Relaxed structures: amorphous Sn38In26Zn22Si14 oxide

A learned potential made each cell by melting and quenching, and DFT then relaxed it at 0 K.

A cell of the glass, with its volume free (In10O61Si5Sn14Zn8), relaxed in r2SCAN+rVV10:
98
Lattice="10.6337 0 0 0 10.6337 0 0 0 10.6337" pbc="T T T"
O 0.274 3.032 0.005
O 5.246 0.367 0.085
O 10.575 5.735 0.141
O 6.421 8.137 0.138
O 9.492 0.679 0.229
Sn 3.807 3.327 0.172
O 4.075 6.782 0.453
O 2.591 1.722 0.58
O 9.471 8.055 1.087
O 2.684 4.495 1.304
O 0.888 9.922 1.407
Sn 6.386 1.193 1.513
O 8.035 5.873 1.782
O 1.346 7.238 1.792
O 4.82 2.622 1.895
O 7.702 2.633 1.935
In 1.278 3.013 1.897
Zn 5.613 7.853 1.902
O 7.425 10.177 1.91
In 6.534 4.345 2.013
Sn 10.16 6.308 2.033
In 9.518 10.138 1.979
Sn 3.081 6.315 2.115
O 10.628 4.476 2.687
Zn 2.134 9.237 2.672
O 10.567 1.561 2.821
O 5.067 5.656 2.779
O 3.828 8.139 2.822
O 5.791 0.834 3.429
In 9.238 3.055 3.451
O 2.86 0.261 3.628
O 6.708 7.827 3.565
Sn 4.11 1.815 3.824
O 2.301 2.856 3.873
O 9.86 6.955 3.913
O 2.63 5.634 3.991
O 7.721 4.358 4.078
In 6.832 9.791 4.057
O 9.029 10.104 4.074
Zn 1.204 0.994 4.222
In 7.894 6.427 4.409
O 5.287 3.41 4.492
O 1.582 8.628 4.525
Sn 4.544 5.37 4.74
Zn 3.55 8.601 4.905
O 8.227 1.836 5.123
O 10.287 3.807 5.226
Sn 1.594 4.322 5.209
Si 9.075 0.423 5.395
O 5.267 9.689 5.417
Sn 0.297 7.562 5.525
O 10.628 0.817 5.788
Sn 6.904 3.393 5.756
O 6.395 5.466 5.849
O 4.469 7.09 5.755
O 4.19 1.429 5.931
O 3.47 4.468 6.208
O 8.853 7.067 6.293
O 1.133 5.98 6.413
O 8.132 10.219 6.397
Si 4.512 10.538 6.574
O 1.634 2.855 6.68
O 3.096 9.714 6.654
O 10.622 8.936 6.985
In 10.226 2.843 7.095
O 8.254 3.742 7.261
Sn 5.693 6.685 7.327
Sn 3.559 2.791 7.403
O 5.681 3.18 7.479
In 1.355 10.521 7.466
Sn 8.662 8.727 7.611
Zn 9.042 5.708 7.76
O 6.638 8.329 7.848
O 5.368 0.14 7.915
O 9.811 1.238 8.33
Zn 1.909 5.5 8.257
O 2.831 1.204 8.386
O 10.613 4.567 8.459
O 4.152 6.463 8.475
O 7.025 5.761 8.596
Sn 6.981 3.71 9.002
O 3.133 3.966 9.013
O 9.349 7.42 8.987
O 8.047 10.017 9.15
O 1.966 7.137 9.419
Sn 5.986 9.6 9.421
Si 8.714 0.872 9.474
O 1.262 10.007 9.474
O 7.431 1.846 9.625
O 4.001 8.942 9.553
Si 3.565 7.374 9.673
Zn 3.276 0.159 9.968
Si 10.192 4.342 10.061
O 8.559 4.383 10.085
In 7.998 6.833 10.503
In 0.559 8.279 10.479
Zn 0.788 0.926 10.619
O 5.711 4.005 10.556

A cell of the glass, with its volume free (In10O61Si5Sn14Zn8), relaxed in r2SCAN+rVV10:
98
Lattice="10.749 0 0 0 10.749 0 0 0 10.749" pbc="T T T"
In 0.101 3.599 0.213
O 5.614 9.721 0.202
O 8.955 2.267 0.251
Sn 1.115 0.171 0.428
Zn 3.454 3.786 0.462
O 6.372 2.168 0.715
Zn 9.538 6.82 0.844
In 4.701 0.961 1.095
O 4.689 5.349 1.097
O 0.956 2.033 1.245
Zn 6.738 5.269 1.224
Zn 7.066 8.887 1.231
Si 7.799 2.344 1.421
O 10.275 5.107 1.416
O 2.846 10.706 1.467
O 7.674 6.941 1.618
O 3.938 7.958 1.6
O 2.143 6.016 1.684
O 10.574 10.193 1.707
Si 3.699 6.366 1.94
O 7.881 3.798 2.145
O 3.775 2.77 2.158
O 8.007 1.219 2.517
O 10.292 7.619 2.548
Zn 1.927 2.358 2.88
O 8.082 9.293 2.884
O 5.078 10.513 2.871
Sn 0.629 6.006 3.001
Sn 3.376 9.457 2.972
Sn 9.45 0.039 3.221
Zn 4.511 4.072 3.317
O 4.014 6.025 3.49
Sn 8.517 7.36 3.549
In 9.4 3.59 3.651
O 0.947 4.053 3.707
O 10.359 1.75 3.907
O 1.753 8.939 3.91
O 9.447 5.625 3.997
O 6.143 4.668 4.197
O 2.607 1.15 4.344
O 6.711 7.72 4.36
In 6.177 9.765 4.479
O 1.625 6.406 4.82
O 4.206 8.602 4.765
O 7.887 0.158 4.989
O 10.395 10.062 4.976
O 3.486 3.747 5.068
In 5.205 6.596 5.091
In 0.868 0.886 5.504
O 8.242 3.466 5.496
Sn 4.013 1.891 5.608
Si 6.734 4.121 5.591
Sn 1.684 4.499 5.608
O 9.104 7.847 5.551
Sn 2.354 8.181 5.7
O 5.267 0.403 5.799
O 5.807 2.909 6.188
Sn 8.938 9.754 6.323
O 10.645 5.107 6.383
O 0.937 2.742 6.493
O 6.687 5.497 6.504
O 2.015 10.042 6.639
In 7.024 1.207 6.724
O 3.854 6.833 6.702
Sn 10.054 6.887 6.989
O 7.081 9.581 7.109
O 9.251 0.855 7.228
In 9.446 3.755 7.286
O 1.161 7.532 7.304
O 3.363 1.673 7.471
O 2.473 4.816 7.505
O 9.599 8.72 7.984
O 7.713 2.899 8.147
Si 3.62 5.874 8.053
O 8.843 5.815 8.186
O 4.922 4.956 8.441
Sn 2.832 10.627 8.37
In 1.963 2.952 8.492
Sn 6.812 5.838 8.547
O 4.443 9.572 8.539
O 6.976 0.745 9.008
O 10.399 2.923 8.951
Sn 6.399 9.508 9.018
O 6.071 7.522 9.139
Sn 8.969 1.419 9.171
O 3.182 6.806 9.317
Zn 1.461 7.631 9.311
O 1.664 1.092 9.422
In 5.985 2.928 9.48
Si 9.589 9.026 9.604
O 10.132 10.563 9.789
O 2.115 9.383 9.944
O 4.167 2.228 10.091
O 1.925 4.17 10.149
O 7.031 4.668 10.135
O 10.463 7.791 10.19
O 8.094 9.017 10.188
Zn 4.032 8.424 10.325

A cell of the glass, with its volume free (In10O64Si5Sn15Zn9), relaxed in r2SCAN+rVV10:
103
Lattice="10.956 0 0 0 10.956 0 0 0 10.956" pbc="T T T"
O 5.504 1.064 0.025
O 4.948 5.758 0.379
In 6.774 7.015 0.519
O 8.846 7.862 0.599
Zn 1.855 10.913 0.73
O 9.053 2.518 1.1
O 6.059 8.938 1.108
Zn 0.005 2.708 1.156
Zn 0.523 5.62 1.163
O 3.245 7.842 1.214
Sn 8.284 4.343 1.347
Si 4.635 1.042 1.404
Sn 9.719 9.438 1.391
O 3.758 10.571 1.393
O 3.447 2.107 1.494
O 2.087 4.557 1.713
O 0.723 9.733 1.799
Sn 3.468 5.981 2.015
O 9.917 5.176 2.213
O 6.857 3.368 2.316
O 7.392 6.068 2.312
Sn 4.534 8.964 2.401
In 7.836 1.513 2.559
O 5.673 0.922 2.675
O 0.942 2.157 2.748
O 8.665 10.535 2.695
O 4.289 4.384 2.966
O 1.664 6.708 2.974
O 10.166 8.107 3.03
Sn 2.681 3.125 3.068
O 4.751 7.018 3.22
Sn 1.153 8.6 3.49
Sn 9.1 6.479 3.592
In 6.14 4.733 3.78
O 9.245 2.386 3.879
O 3.139 9.173 3.933
O 5.798 9.199 4.016
Zn 7.705 9.643 4.142
In 10.883 1.185 4.326
O 3.196 1.649 4.473
O 0.987 10.396 4.486
O 8.06 5.016 4.613
Zn 1.314 5.767 4.681
In 5.334 1.4 4.75
O 8.137 7.824 4.774
O 7.322 0.647 4.909
O 2.451 4.252 4.9
O 10.402 5.581 5.029
Sn 5.067 7.673 5.16
O 6.016 3.217 5.292
Sn 9.495 3.78 5.289
Sn 2.759 10.718 5.341
O 1.14 7.673 5.415
O 5.587 5.793 5.584
O 0.294 2.812 5.689
O 9.707 0.18 5.799
O 4.639 10.781 5.903
Si 8.335 0.981 6.191
O 3.562 7.39 6.411
Sn 2.201 3.017 6.472
O 8.541 2.565 6.612
In 8.018 6.977 6.652
O 2.006 1.02 6.792
Si 2.05 7.847 6.751
O 6.201 8.232 6.784
Sn 5.716 4.249 7.011
O 2.141 9.482 7.022
Zn 6.077 10.176 7.075
O 4.117 2.918 7.252
O 7.801 0.046 7.417
O 7.52 5.141 7.408
Zn 9.553 9.954 7.462
O 9.32 8.118 7.793
O 1.503 7.092 8.064
O 1.612 3.807 8.184
Zn 5.349 7.39 8.378
O 6.424 3 8.532
O 9.889 5.39 8.519
Sn 1.823 10.88 8.492
O 5.27 0.027 8.604
O 10.773 0.092 8.564
O 4.964 5.491 8.576
In 8.427 3.788 8.812
Sn 4.849 1.91 9.127
Sn 0.835 5.376 9.115
O 9.335 2.086 9.401
O 4.176 8.499 9.382
O 2.922 1.267 9.468
In 9.233 7.147 9.642
O 6.932 7.89 9.567
Si 10.155 0.845 9.94
Si 4.234 5.103 9.992
O 2.738 5.76 10.04
Zn 2.018 2.884 10.132
O 4.018 3.511 10.121
O 1.672 9.757 10.087
In 2.389 7.869 10.206
In 5.663 9.738 10.182
O 7.99 5.211 10.539
O 0.383 6.858 10.539
O 0.522 4.042 10.676
O 0.565 1.259 10.815
O 9.361 10.649 10.785

A cell of the glass, with its volume free (In10O63Si6Sn14Zn8), relaxed in r2SCAN+rVV10:
101
Lattice="10.978 0 0 0 10.978 0 0 0 10.978" pbc="T T T"
O 0.262 2.731 0.149
O 0.294 8.376 0.07
Sn 1.41 0.678 0.341
O 7.172 6.422 0.6
O 2.983 10.287 0.684
Sn 6.494 1.883 0.796
Si 7.813 4.952 0.87
O 6.081 10.576 0.895
O 10.625 0.427 1.321
O 1.783 6.693 1.288
O 6.755 3.802 1.404
In 8.872 10.266 1.536
In 3.128 8.377 1.639
O 4.797 7.057 1.678
O 9.109 5.205 1.791
Zn 10.692 2.303 1.997
O 1.854 1.571 2.19
O 5.051 1.64 2.239
Zn 0.195 7.543 2.181
O 7.67 0.912 2.288
O 3.137 4.642 2.531
O 9.866 8.795 2.705
O 7.258 9.212 2.836
Sn 5.821 10.771 2.89
O 4.57 9.241 3.093
In 3.793 2.914 3.238
O 9.619 2.98 3.341
In 5.955 7.473 3.365
O 1.954 8.056 3.377
O 0.253 5.933 3.515
Sn 9.501 4.969 3.692
Sn 2.31 6.002 3.676
Si 1.816 1.032 3.758
Zn 8.269 1.633 3.961
O 7.918 6.622 3.972
O 0.52 0.147 4.107
O 3.143 0.235 4.133
Sn 8.65 8.742 4.283
O 1.842 2.535 4.431
O 4.178 6.928 4.387
O 6.183 0.42 4.693
In 3.176 9.195 4.728
O 9.021 10.756 4.761
O 4.293 3.012 5.292
Si 10.466 0.255 5.362
O 7.608 2.442 5.531
O 2.527 5.12 5.51
O 6.974 8.576 5.503
O 9.131 4.729 5.635
O 10.426 1.824 5.766
O 9.614 7.879 5.781
Zn 4.374 5.87 5.943
In 7.868 6.442 6.143
O 6.142 5.095 6.162
O 2.021 8.383 6.203
Sn 2.394 3.263 6.251
Sn 6.158 10.338 6.332
Sn 5.929 3.092 6.434
O 4.501 9.302 6.377
O 0.007 10.336 6.614
Sn 9.106 2.964 6.777
Sn 0.217 8.222 6.987
O 0.181 6.245 7.097
O 2.199 1.482 7.172
O 5.514 1.238 7.255
O 1.241 3.898 7.842
O 3.958 6.407 7.789
Zn 0.486 0.816 7.946
O 4.114 3.697 7.895
In 3.361 8.467 7.916
O 7.324 10.397 7.933
O 7.29 3.192 7.995
Si 0.142 5.083 8.148
O 9.678 4.31 8.192
O 7.657 6.784 8.161
O 9.703 1.652 8.261
In 3.79 1.456 8.524
O 9.989 8.684 8.577
O 1.496 8.076 8.701
Zn 7.07 1.207 8.785
Zn 7.425 5.004 8.838
Si 4.08 5.108 8.76
O 3.763 10.327 8.816
In 7.869 8.676 8.953
O 5.485 5.28 9.605
O 0.345 5.465 9.734
O 0.47 10.704 9.7
O 2.915 5.14 9.897
O 5.983 8.641 9.926
In 9.537 2.803 9.972
Si 10.533 9.351 9.983
O 5.33 1.286 10.083
O 2.509 1.861 10.141
Zn 1.689 3.648 10.136
Sn 1.639 6.896 10.305
O 8.353 4.424 10.419
O 3.58 7.826 10.389
O 7.98 1.522 10.516
Sn 4.722 10.242 10.505
O 8.994 9.61 10.567
Sn 5.419 6.912 10.81

A cell of the glass, with its volume free (In10O64Si5Sn15Zn9), relaxed in r2SCAN+rVV10:
103
Lattice="10.8821 0 0 0 10.8821 0 0 0 10.8821" pbc="T T T"
Sn 2.105 4.758 0.043
O 6.361 0.924 0.22
Sn 7.394 2.756 0.447
In 5.822 8.297 0.414
In 1.042 10.31 0.36
O 7.744 9.137 0.638
O 10.132 9.297 0.582
O 9.093 1.603 0.726
Sn 4.319 1.671 0.712
O 3.037 10.62 0.922
O 5.48 3.299 1.018
O 2.586 2.749 1.141
O 8.281 4.463 1.122
O 3.679 5.502 1.136
O 1.117 6.024 1.316
In 10.243 4.965 1.55
O 9.048 6.786 1.686
O 6.094 6.456 1.786
In 6.779 0.046 2.137
O 0.418 0.611 2.136
O 5.546 9.229 2.161
Sn 9.301 8.654 2.365
O 10.818 3.195 2.54
O 3.18 7.817 2.543
O 4.768 0.818 2.564
O 7.509 2.03 2.612
Sn 9.52 1.48 2.66
Sn 3.706 9.83 2.676
Sn 1.68 2.07 2.831
O 0.387 8.667 2.834
Sn 4.482 6.137 2.929
O 8.674 10.482 2.976
In 7.695 5.981 3.139
Sn 1.395 6.915 3.11
O 10.751 5.739 3.716
O 2.275 0.363 3.843
O 2.761 5.323 3.765
O 3.559 2.799 3.85
O 8.257 7.895 3.984
Zn 6.898 3.096 4.089
O 8.464 4.345 4.142
O 5.794 4.72 4.063
Zn 0.922 9.858 4.316
O 9.906 2.008 4.591
O 4.177 9.763 4.609
O 1.354 3.238 4.712
Si 2.81 3.972 4.702
O 4.908 6.939 4.733
Sn 10.338 4.048 4.78
In 4.161 0.99 4.861
O 1.677 7.762 4.928
O 6.149 1.588 5.15
O 10.539 9.899 5.696
In 8.466 8.822 5.832
In 3.528 8.109 5.852
O 8.052 10.829 6.017
Zn 9.869 0.864 6.081
O 3.462 4.33 6.134
Sn 5.504 5.375 6.053
Zn 0.55 6.801 6.241
Si 7.077 1.164 6.422
O 0.051 4.94 6.506
O 8.102 2.43 6.646
O 7.402 5.37 6.726
O 3.842 1.451 6.856
O 9.909 7.757 7.022
O 4.505 9.368 7.178
O 4.494 6.595 7.269
O 7.148 8.072 7.302
O 5.572 3.745 7.435
O 1.853 7.894 7.463
O 10.877 0.742 7.703
O 6.3 0.789 7.809
In 0.126 9.438 7.801
Zn 8.496 6.725 7.894
Sn 3.71 3.16 7.951
Sn 7.606 3.775 8.058
O 1.728 2.745 8.173
Sn 4.381 0.075 8.342
Sn 5.435 7.992 8.348
O 2.335 10.829 8.399
Si 1.313 1.206 8.543
Zn 0.143 4.843 8.511
O 9.103 4.987 8.749
Si 2.102 7.617 9.086
O 8.973 10.011 9.163
Zn 7.443 0.348 9.384
O 8.291 2.265 9.369
O 1.503 6.095 9.371
O 4.164 1.692 9.556
O 3.574 4.355 9.577
O 3.623 7.789 9.602
O 5.603 9.683 9.575
O 1.067 8.784 9.677
O 8.941 7.441 9.804
O 6.837 4.257 9.875
O 6.181 6.838 9.892
O 0.8 1.154 10.098
Zn 10.146 2.325 10.179
Si 8.948 8.939 10.373
O 0.239 4.041 10.513
Zn 8.195 5.798 10.484
In 5.199 5.112 10.704

A cell of the glass, with its volume free (In10O63Si6Sn14Zn8), relaxed in r2SCAN+rVV10:
101
Lattice="10.8393 0 0 0 10.8393 0 0 0 10.8393" pbc="T T T"
O 8.331 2.338 0.202
Zn 1.544 3.707 0.266
O 7.702 7.251 0.498
O 4.178 10.254 0.534
Sn 7.302 0.833 0.825
Sn 9.515 6.372 0.847
O 2.046 8.138 0.774
O 5.019 5.074 1.099
Sn 3.271 6.42 1.134
O 0.067 4.953 1.36
O 6.657 9.819 1.367
O 1.111 10.619 1.511
O 0.565 2.359 1.571
In 9.439 3.238 1.567
Sn 4.253 3.096 1.721
O 2.577 4.441 1.748
O 8.287 5.025 1.658
O 4.906 7.539 1.733
O 10.082 8.088 1.707
Sn 6.582 6.178 1.854
O 5.951 1.983 2.012
Sn 4.887 9.535 2.242
Si 1.49 1.201 2.253
O 3.043 1.564 2.287
O 8.539 0.398 2.433
In 1.042 8.647 2.63
In 8.421 9.133 2.604
O 2.183 6.675 2.828
Sn 1.182 4.927 3.227
O 7.498 7.377 3.235
O 3.191 9.332 3.27
O 8.788 2.9 3.606
O 6.678 4.888 3.635
Zn 6.879 2.307 3.657
O 4.291 3.82 3.653
O 1.035 0.763 3.778
In 9.811 0.996 3.938
O 5.93 9.614 4.047
O 10.434 5.92 4.112
O 9.866 9.54 4.174
O 0.625 3.268 4.254
Zn 8.722 4.884 4.315
Si 5.232 4.907 4.404
Zn 3.235 7.513 4.387
O 4.834 6.5 4.48
Zn 6.377 7.741 4.719
O 1.452 8.293 4.725
O 4.156 0.947 4.936
In 2.481 10.568 4.889
O 2.077 5.328 5.135
O 6.71 1.567 5.427
Zn 4.366 2.591 5.829
Sn 0.65 6.758 5.759
Sn 5.585 10.625 5.771
O 9.291 0.652 5.873
O 5.363 4.253 5.869
Sn 1.119 3.696 6.123
O 8.576 4.488 6.207
Sn 9.977 9.629 6.243
O 3.815 9.506 6.266
O 6.785 8.523 6.402
In 8.413 2.447 6.535
O 1.068 10.321 6.492
O 9.907 7.64 6.553
O 2.61 2.623 6.798
O 10.566 2.647 7.198
O 0.449 5.289 7.173
O 2.06 7.429 7.243
O 5.122 6.763 7.502
O 5.918 0.088 7.704
Si 6.511 7.623 7.733
In 5.917 4.677 7.796
Sn 2.396 9.469 7.76
O 4.984 2.302 7.892
In 9.372 5.522 7.981
O 7.45 6.302 8.048
O 7.155 3.137 8.233
O 9.392 9.692 8.179
O 8.069 1.067 8.293
O 3.904 4.606 8.449
Si 6.436 1.591 8.469
Sn 3.352 6.514 8.451
Sn 3.233 2.486 8.78
Si 10.639 2.729 8.842
O 3.079 0.336 8.919
Si 9.166 0.177 9.091
O 3.684 8.472 9.087
O 6.569 8.535 9.067
O 1.044 9.285 9.242
O 1.34 3.081 9.288
O 10.416 1.189 9.352
O 9.76 3.965 9.374
In 5.129 10.004 9.51
O 9.919 6.915 9.77
Zn 8.367 8.456 9.881
O 6.061 1.063 10.006
Zn 0.913 7.541 10.036
O 2.353 6.045 10.161
O 8.566 10.369 10.459
O 3.489 2.779 10.725
In 2.23 10.131 10.711
